Relaxed structures: P4/mmm TaRu(110) on Pm-3m LaPb3(100)

8 cells of TaRu(110) on 5 of LaPb3(100), with [001] along [011]; the film is strained by +3.0% and +1.1% in the plane and −3.2% along its normal. The learned potential PET-MAD placed the film on the substrate, for up to three pairs of terminations. DFT then relaxed up to 6 Å on each side of the interface, with the rest of the substrate held and the rest of the film rigid, and the same atoms of each slab alone.

The interface (15 La, 45 Pb, 48 Ru and 48 Ta atoms), relaxed in r2SCAN+rVV10:
156
Lattice="4.921 4.921 0 -14.763 9.842 0 0 0 38.4" pbc="T T F"
Pb -2.472 2.46 6.538
Pb 2.449 2.46 6.538
Pb -7.393 7.381 6.538
Pb -2.472 7.381 6.538
Pb -7.393 12.302 6.538
La -4.931 4.924 6.769
La -0.01 4.924 6.769
La 4.911 4.924 6.769
La -9.852 9.845 6.769
La -4.931 9.845 6.769
Pb -0.001 2.463 9.031
Pb -7.383 4.929 9.032
Pb -2.462 4.929 9.032
Pb 2.459 4.929 9.032
Pb -9.843 7.384 9.031
Pb -4.922 7.384 9.031
Pb -0.001 7.384 9.031
Pb -12.304 9.85 9.032
Pb -7.383 9.85 9.032
Pb -9.843 12.305 9.031
La 0 0 11.468
Pb -2.461 2.461 11.468
Pb 2.46 2.46 11.468
La -4.921 4.921 11.468
La 0 4.921 11.468
Pb -7.382 7.382 11.468
Pb -2.461 7.381 11.468
La -9.842 9.842 11.468
La -4.921 9.842 11.468
Pb -7.382 12.303 11.468
Pb 0 2.461 13.929
Pb -7.381 4.921 13.929
Pb -2.461 4.921 13.929
Pb 2.46 4.921 13.929
Pb -9.842 7.381 13.929
Pb -4.921 7.381 13.929
Pb 0 7.381 13.929
Pb -12.303 9.842 13.929
Pb -7.382 9.842 13.929
Pb -9.842 12.303 13.929
Pb -7.382 7.381 16.25
Pb -7.37 12.292 16.229
Pb -2.446 2.45 16.274
Pb 2.459 2.46 16.256
Pb -2.47 7.388 16.345
La -0.001 0.002 16.419
La -4.913 4.911 16.442
La -9.838 9.838 16.393
La -4.886 9.805 16.43
La -0.044 4.971 16.458
Pb -9.876 7.435 18.841
Pb -7.441 9.889 18.839
Pb 0.089 2.456 18.898
Pb 2.468 4.833 18.893
Pb -12.286 9.769 18.854
Pb -9.768 12.291 18.856
Pb -2.493 4.843 19.014
Pb -7.422 4.953 18.979
Pb -4.988 7.431 18.995
Pb 0.094 7.417 19.021
Ta -0.419 0.423 21.209
Ta -9.828 9.831 21.22
Ta 2.209 2.72 21.271
Ta -1.048 5.974 21.301
Ta -4.411 9.346 21.296
Ta -7.092 12.018 21.275
Ru -0.787 3.277 21.42
Ru 1.656 5.705 21.418
Ru -3.715 6.427 21.361
Ru -9.248 7.074 21.443
Ru -1.501 8.648 21.361
Ru -7.066 9.244 21.44
Ru -12.6 9.857 21.518
Ru -9.853 12.607 21.521
Ta -3.758 3.775 21.596
Ta -6.478 6.469 21.563
Ta -2.07 2.072 23.34
Ru 0.604 1.546 23.427
Ta 0.591 4.336 23.377
Ru 3.38 4.32 23.43
Ta -2.655 7.582 23.4
Ru -5.282 8.013 23.441
Ru -10.768 8.631 23.435
Ru -3.087 10.211 23.441
Ru -8.625 10.77 23.432
Ta -5.847 10.77 23.437
Ta -11.368 11.375 23.404
Ru -2.153 4.917 23.459
Ta -5.094 5.103 23.516
Ru 0.012 7.08 23.456
Ta -8.095 8.101 23.474
Ta -8.629 13.559 23.559
Ta -3.647 3.654 25.419
Ta 1.933 2.993 25.534
Ru -0.898 3.134 25.541
Ru 1.782 5.811 25.545
Ta -6.502 6.51 25.456
Ta -9.742 9.745 25.538
Ta -0.458 0.462 25.553
Ta -1.004 5.934 25.57
Ru -3.715 6.465 25.57
Ru -9.293 7.039 25.581
Ru -1.546 8.637 25.567
Ta -4.268 9.194 25.557
Ru -7.039 9.29 25.58
Ru -12.444 10.051 25.579
Ta -7.176 12.102 25.552
Ru -10.053 12.44 25.576
Ru 0.747 1.709 27.643
Ru 3.207 4.17 27.643
Ru -2.329 4.785 27.643
Ru -7.865 5.4 27.643
Ru 0.132 7.245 27.643
Ru -5.404 7.86 27.643
Ru -10.94 8.476 27.643
Ru -8.48 10.936 27.643
Ta -2.007 2.032 27.664
Ta 0.454 4.493 27.664
Ta -5.082 5.108 27.664
Ta -2.622 7.568 27.664
Ta -8.158 8.184 27.664
Ta -5.698 10.644 27.664
Ta -11.234 11.259 27.664
Ta -8.773 13.72 27.664
Ru -0.777 3.258 29.715
Ru 1.683 5.719 29.715
Ru -3.853 6.334 29.715
Ru -9.389 6.949 29.715
Ru -1.393 8.794 29.715
Ru -6.929 9.41 29.715
Ru -12.465 10.025 29.715
Ru -10.004 12.485 29.715
Ta -0.488 0.475 29.818
Ta 1.972 2.936 29.818
Ta -3.564 3.551 29.818
Ta -1.103 6.012 29.818
Ta -6.639 6.627 29.818
Ta -4.179 9.087 29.818
Ta -9.715 9.702 29.818
Ta -7.255 12.163 29.818
Ru 0.721 1.684 31.737
Ru 3.182 4.145 31.737
Ru -2.354 4.76 31.737
Ru -7.89 5.375 31.737
Ru 0.106 7.22 31.737
Ru -5.43 7.836 31.737
Ru -10.966 8.451 31.737
Ru -8.506 10.911 31.737
Ta -1.845 2.191 31.889
Ta 0.616 4.651 31.889
Ta -4.92 5.267 31.889
Ta -2.46 7.727 31.889
Ta -7.996 8.342 31.889
Ta -5.536 10.803 31.889
Ta -11.072 11.418 31.889
Ta -8.611 13.878 31.889

The strained slab of P4/mmm TaRu(110) alone (48 Ru and 48 Ta atoms), relaxed in r2SCAN+rVV10:
96
Lattice="4.921 4.921 0 -14.763 9.842 0 0 0 24" pbc="T T F"
Ta 1.946 2.957 6.719
Ta -3.571 3.597 6.741
Ta -6.724 6.721 6.739
Ta -7.355 12.231 6.714
Ta -0.521 0.53 6.799
Ta -9.805 9.791 6.809
Ru -0.85 3.169 6.908
Ru 1.638 5.697 6.904
Ru -4.024 6.266 6.891
Ru -9.515 6.979 6.904
Ru -1.365 8.954 6.896
Ru -7.2 9.453 6.918
Ru -12.627 10.046 6.918
Ru -10.096 12.453 6.923
Ta -1.3 6.248 7.026
Ta -4.028 9.05 7.019
Ta 0.319 4.581 8.799
Ta -5.733 10.611 8.795
Ru 0.861 1.918 8.917
Ta -1.981 1.956 8.907
Ru 3.009 4.06 8.891
Ru -2.504 4.673 8.883
Ta -5.145 5.16 8.882
Ru -7.783 5.631 8.895
Ru 0.253 7.447 8.886
Ta -2.699 7.614 8.944
Ru -5.646 7.798 8.872
Ta -8.367 8.316 8.913
Ru -11.176 8.383 8.881
Ta -11.216 11.192 8.918
Ru -8.401 11.165 8.928
Ta -8.957 13.85 8.889
Ta -1.243 6.182 10.876
Ta -4.13 9.058 10.877
Ta -0.588 0.595 10.987
Ta 1.952 2.977 11.014
Ru -0.737 3.424 10.998
Ta -3.521 3.533 11.037
Ru 1.485 5.641 10.989
Ru -4.055 6.25 11.009
Ta -6.764 6.785 11.037
Ru -9.58 6.873 10.987
Ru -1.326 8.98 11.014
Ru -6.887 9.561 11.001
Ta -9.732 9.731 10.993
Ru -12.565 10.041 11.009
Ta -7.317 12.243 11.01
Ru -10.062 12.556 11.013
Ru 0.69 1.768 13.086
Ta -2.063 2.091 13.106
Ru 3.151 4.229 13.086
Ta 0.397 4.552 13.106
Ru -2.385 4.844 13.086
Ta -5.139 5.167 13.106
Ru -7.921 5.459 13.086
Ru 0.075 7.304 13.086
Ta -2.679 7.628 13.106
Ru -5.461 7.92 13.086
Ta -8.215 8.243 13.106
Ru -10.997 8.535 13.086
Ta -5.754 10.703 13.106
Ru -8.537 10.995 13.086
Ta -11.29 11.318 13.106
Ta -8.83 13.779 13.106
Ru -0.834 3.317 15.157
Ru 1.626 5.778 15.157
Ru -3.91 6.393 15.157
Ru -9.446 7.008 15.157
Ru -1.449 8.854 15.157
Ru -6.985 9.469 15.157
Ru -12.521 10.084 15.157
Ru -10.061 12.544 15.157
Ta -0.545 0.535 15.26
Ta 1.916 2.995 15.26
Ta -3.62 3.61 15.26
Ta -1.16 6.071 15.26
Ta -6.696 6.686 15.26
Ta -4.236 9.146 15.26
Ta -9.772 9.761 15.26
Ta -7.311 12.222 15.26
Ru 0.665 1.744 17.179
Ru 3.125 4.204 17.179
Ru -2.411 4.819 17.179
Ru -7.947 5.434 17.179
Ru 0.05 7.28 17.179
Ru -5.486 7.895 17.179
Ru -11.023 8.51 17.179
Ru -8.562 10.97 17.179
Ta -1.901 2.25 17.331
Ta 0.559 4.711 17.331
Ta -4.977 5.326 17.331
Ta -2.517 7.786 17.331
Ta -8.053 8.401 17.331
Ta -5.592 10.862 17.331
Ta -11.128 11.477 17.331
Ta -8.668 13.938 17.331

The interface (15 La, 45 Pb, 48 Ru and 48 Ta atoms), relaxed in r2SCAN+rVV10:
156
Lattice="4.921 4.921 0 -14.763 9.842 0 0 0 40.32" pbc="T T F"
Pb 0.003 2.462 7.295
Pb -2.469 4.913 7.287
Pb 2.453 4.913 7.287
Pb -9.839 7.383 7.295
Pb -4.918 7.383 7.295
Pb 0.003 7.382 7.295
Pb -12.311 9.835 7.287
Pb -7.39 9.835 7.287
Pb -2.469 9.835 7.287
Pb -9.839 12.303 7.295
Pb -2.462 2.455 9.553
Pb -7.383 7.376 9.553
Pb -2.462 7.376 9.553
Pb -12.304 12.297 9.553
Pb -7.383 12.297 9.553
La -4.928 4.917 10.053
La -0.007 4.917 10.053
La 4.914 4.916 10.053
La -9.849 9.838 10.053
La -4.928 9.838 10.053
Pb 0 2.461 12.386
Pb -7.381 4.921 12.386
Pb -2.461 4.921 12.386
Pb 2.46 4.921 12.386
Pb -9.842 7.381 12.386
Pb -4.921 7.381 12.386
Pb 0 7.381 12.386
Pb -12.303 9.842 12.386
Pb -7.382 9.842 12.386
Pb -9.842 12.303 12.386
La 0 0 14.846
Pb -2.461 2.461 14.846
Pb 2.46 2.46 14.846
La -4.921 4.921 14.846
La 0 4.921 14.846
Pb -7.382 7.382 14.846
Pb -2.461 7.381 14.846
La -9.842 9.842 14.846
La -4.921 9.842 14.846
Pb -7.382 12.303 14.846
Pb -0.049 2.355 17.274
Pb 2.39 4.833 17.344
Pb -2.578 4.869 17.281
Pb -0.102 7.3 17.34
Pb -2.467 9.832 17.26
Pb -9.821 12.323 17.259
Pb -4.954 7.394 17.384
Pb -9.64 7.471 17.376
Pb -12.295 9.839 17.369
Pb -7.297 10.058 17.36
La -0.229 4.693 19.595
La -5.05 4.762 19.721
La 4.788 4.829 19.73
La -4.74 9.949 19.82
La -9.744 10.07 19.792
Pb -7.275 7.573 19.922
Pb -7.176 12.489 19.981
Pb -2.718 7.167 20.125
Pb -12.482 12.078 20.105
Pb -2.77 2.149 20.22
Ta -1.468 3.422 22.448
Ta -2.15 8.868 22.41
Ta -7.529 9.342 22.409
Ta -10.779 12.597 22.41
Ru 1.159 3.138 22.549
Ta 0.872 5.706 22.516
Ru -7.526 6.536 22.484
Ta -4.898 6.562 22.515
Ta -10.349 7.231 22.504
Ta -12.983 9.808 22.55
Ru -8.204 12.041 22.501
Ru -4.401 3.68 22.585
Ru 3.731 5.397 22.574
Ru -1.701 6.052 22.564
Ru -4.86 9.325 22.612
Ru -10.292 9.894 22.593
Ta 0.11 1.675 24.472
Ta -3.194 4.999 24.486
Ru -2.594 2.277 24.571
Ru -0.433 4.433 24.646
Ta 2.391 4.376 24.632
Ru -6.018 5.05 24.597
Ta -0.492 7.266 24.617
Ru -3.212 7.778 24.57
Ta -6.039 7.864 24.595
Ru -8.796 8.303 24.569
Ta -11.711 8.542 24.579
Ta -3.777 10.497 24.574
Ru -6.584 10.638 24.589
Ta -9.214 10.977 24.607
Ru -11.878 11.476 24.564
Ru -9.645 13.626 24.591
Ta -4.695 6.459 26.638
Ta -10.275 7.131 26.618
Ta -13.123 9.982 26.587
Ru 1.12 2.886 26.689
Ta -1.554 3.325 26.672
Ru -4.251 3.707 26.681
Ru 3.818 5.576 26.681
Ta 0.94 5.762 26.671
Ru -1.928 6.025 26.691
Ru -7.515 6.575 26.713
Ta -2.118 8.796 26.703
Ru -4.81 9.288 26.696
Ta -7.578 9.35 26.682
Ru -10.334 9.894 26.708
Ru -8.139 12.103 26.723
Ta -10.86 12.623 26.71
Ta 0.004 1.788 28.8
Ru -2.778 2.08 28.78
Ta 2.465 4.248 28.8
Ru -0.318 4.54 28.78
Ta -3.071 4.864 28.8
Ru -5.854 5.156 28.78
Ta -0.611 7.324 28.8
Ru -3.393 7.616 28.78
Ta -6.147 7.939 28.8
Ru -8.929 8.231 28.78
Ta -11.683 8.554 28.8
Ta -3.686 10.4 28.8
Ru -6.469 10.692 28.78
Ta -9.222 11.015 28.8
Ru -12.005 11.307 28.78
Ru -9.544 13.767 28.78
Ru 1.234 3.014 30.852
Ru -4.302 3.629 30.852
Ru 3.694 5.474 30.852
Ru -1.842 6.09 30.852
Ru -7.378 6.705 30.852
Ru -4.917 9.165 30.852
Ru -10.454 9.78 30.852
Ru -7.993 12.241 30.852
Ta -1.553 3.307 30.955
Ta 0.908 5.767 30.955
Ta -4.628 6.382 30.955
Ta -10.164 6.997 30.955
Ta -2.168 8.843 30.955
Ta -7.704 9.458 30.955
Ta -13.24 10.073 30.955
Ta -10.779 12.534 30.955
Ru -2.804 2.055 32.874
Ru -0.343 4.516 32.874
Ru -5.879 5.131 32.874
Ru -3.419 7.591 32.874
Ru -8.955 8.206 32.874
Ru -6.494 10.667 32.874
Ru -12.03 11.282 32.874
Ru -9.57 13.742 32.874
Ta 0.166 1.947 33.026
Ta 2.627 4.407 33.026
Ta -2.909 5.022 33.026
Ta -8.445 5.637 33.026
Ta -0.449 7.483 33.026
Ta -5.985 8.098 33.026
Ta -11.521 8.713 33.026
Ta -9.061 11.173 33.026
